Relaxed structures from a DFT study of Al at the Σ5 (001) twist grain boundary in fcc Cu

They can include metastable forms and reference structures, such as a clean host or a free molecule. Learned potentials proposed many of the starting structures, and made any amorphous part.

A slab (Cu150), relaxed in r2SCAN with the first 20 atoms held:
150
Lattice="5.6536 5.6536 0 -5.6536 5.6536 0 0 0 38.16" pbc="T T F"
Cu 0.785 1.468 17.111
Cu -1.386 2.646 17.111
Cu 1.963 3.638 17.111
Cu -0.207 4.817 17.111
Cu 0.785 7.121 17.111
Cu -1.386 8.3 17.111
Cu 1.963 9.292 17.111
Cu -0.207 10.47 17.111
Cu -2.538 5.969 17.332
Cu 3.116 5.969 17.332
Cu 0.289 3.142 19.046
Cu 0.289 8.796 19.046
Cu -3.035 4.294 19.266
Cu 2.619 4.294 19.266
Cu -0.863 5.473 19.266
Cu 4.791 5.473 19.266
Cu -4.213 6.466 19.266
Cu 1.441 6.465 19.266
Cu -2.042 7.644 19.266
Cu 3.612 7.644 19.266
Cu 0.854 1.446 6.488
Cu -1.408 2.576 6.488
Cu -3.668 3.708 6.488
Cu 1.985 3.707 6.488
Cu -0.277 4.838 6.485
Cu -2.539 5.969 6.488
Cu 3.115 5.968 6.488
Cu 0.855 7.1 6.488
Cu -1.407 8.23 6.488
Cu -0.277 10.492 6.488
Cu -0.842 0.881 8.219
Cu 0.288 3.142 8.219
Cu -1.972 4.272 8.219
Cu 3.681 4.272 8.219
Cu -4.234 5.403 8.219
Cu 1.419 5.403 8.219
Cu -0.842 6.534 8.219
Cu -3.104 7.665 8.219
Cu 2.55 7.665 8.219
Cu 0.289 8.796 8.219
Cu 0.853 1.447 10.013
Cu -1.407 2.578 10.012
Cu -3.669 3.706 10.013
Cu 1.984 3.707 10.012
Cu -0.276 4.837 10.012
Cu -2.538 5.969 10.011
Cu 3.115 5.969 10.011
Cu 0.853 7.1 10.012
Cu -1.407 8.231 10.013
Cu -0.276 10.491 10.013
Cu -0.842 0.882 11.796
Cu 0.289 3.142 11.807
Cu -1.971 4.273 11.797
Cu 3.682 4.273 11.797
Cu -4.234 5.402 11.796
Cu 1.419 5.402 11.796
Cu -0.842 6.536 11.796
Cu -3.105 7.665 11.796
Cu 2.549 7.665 11.796
Cu 0.289 8.796 11.806
Cu 0.854 1.438 13.582
Cu -1.416 2.576 13.582
Cu -3.661 3.708 13.582
Cu 1.993 3.708 13.582
Cu -0.277 4.846 13.583
Cu -2.538 5.969 13.572
Cu 3.116 5.969 13.572
Cu 0.854 7.092 13.582
Cu -1.415 8.23 13.582
Cu -0.277 10.5 13.582
Cu 0.289 3.142 15.318
Cu 0.289 8.796 15.318
Cu -0.867 0.871 15.381
Cu -1.982 4.298 15.381
Cu 3.671 4.298 15.381
Cu -4.209 5.413 15.381
Cu 1.445 5.413 15.381
Cu -0.867 6.525 15.381
Cu -3.094 7.64 15.381
Cu 2.56 7.64 15.381
Cu -0.268 1.471 21.001
Cu 1.96 2.587 21.001
Cu -1.383 3.698 21.001
Cu -4.81 4.814 21.001
Cu 0.844 4.814 21.001
Cu -0.267 7.125 21.001
Cu 1.96 8.24 21.001
Cu -1.383 9.352 21.001
Cu -2.538 5.969 21.064
Cu 3.115 5.969 21.064
Cu -1.973 2.02 22.803
Cu 0.288 3.143 22.813
Cu -3.105 4.266 22.803
Cu 2.548 4.266 22.803
Cu -0.835 5.404 22.803
Cu 4.819 5.404 22.803
Cu -4.244 6.536 22.803
Cu 1.41 6.536 22.803
Cu -1.973 7.673 22.803
Cu 0.288 8.796 22.813
Cu -0.28 1.447 24.594
Cu 1.983 2.576 24.594
Cu -1.409 3.71 24.594
Cu -4.8 4.839 24.594
Cu 0.854 4.839 24.594
Cu -2.54 5.97 24.584
Cu 3.114 5.97 24.584
Cu -0.279 7.101 24.594
Cu 1.983 8.23 24.594
Cu -1.409 9.363 24.594
Cu -1.976 2.012 26.38
Cu 0.287 3.143 26.382
Cu -3.104 4.275 26.38
Cu 2.55 4.275 26.38
Cu -0.845 5.406 26.38
Cu 4.809 5.406 26.38
Cu -4.235 6.534 26.38
Cu 1.418 6.534 26.38
Cu -1.976 7.665 26.38
Cu 0.287 8.797 26.382
Cu -0.279 1.447 28.172
Cu 1.983 2.578 28.172
Cu -1.41 3.709 28.172
Cu -4.802 4.84 28.172
Cu 0.852 4.84 28.172
Cu -2.54 5.97 28.174
Cu 3.114 5.97 28.174
Cu -0.279 7.1 28.172
Cu 1.983 8.231 28.172
Cu -1.41 9.362 28.172
Cu -1.974 2.013 29.971
Cu 0.287 3.143 29.97
Cu -3.106 4.274 29.971
Cu 2.547 4.274 29.971
Cu -0.844 5.404 29.971
Cu 4.81 5.404 29.971
Cu -4.237 6.536 29.971
Cu 1.417 6.536 29.971
Cu -1.974 7.666 29.971
Cu 0.286 8.797 29.97
Cu -0.279 1.447 31.705
Cu 1.982 2.578 31.705
Cu -1.41 3.708 31.705
Cu -4.802 4.839 31.705
Cu 0.851 4.839 31.705
Cu -2.54 5.97 31.705
Cu 3.113 5.97 31.705
Cu -0.278 7.101 31.705
Cu 1.982 8.232 31.705
Cu -1.41 9.362 31.705
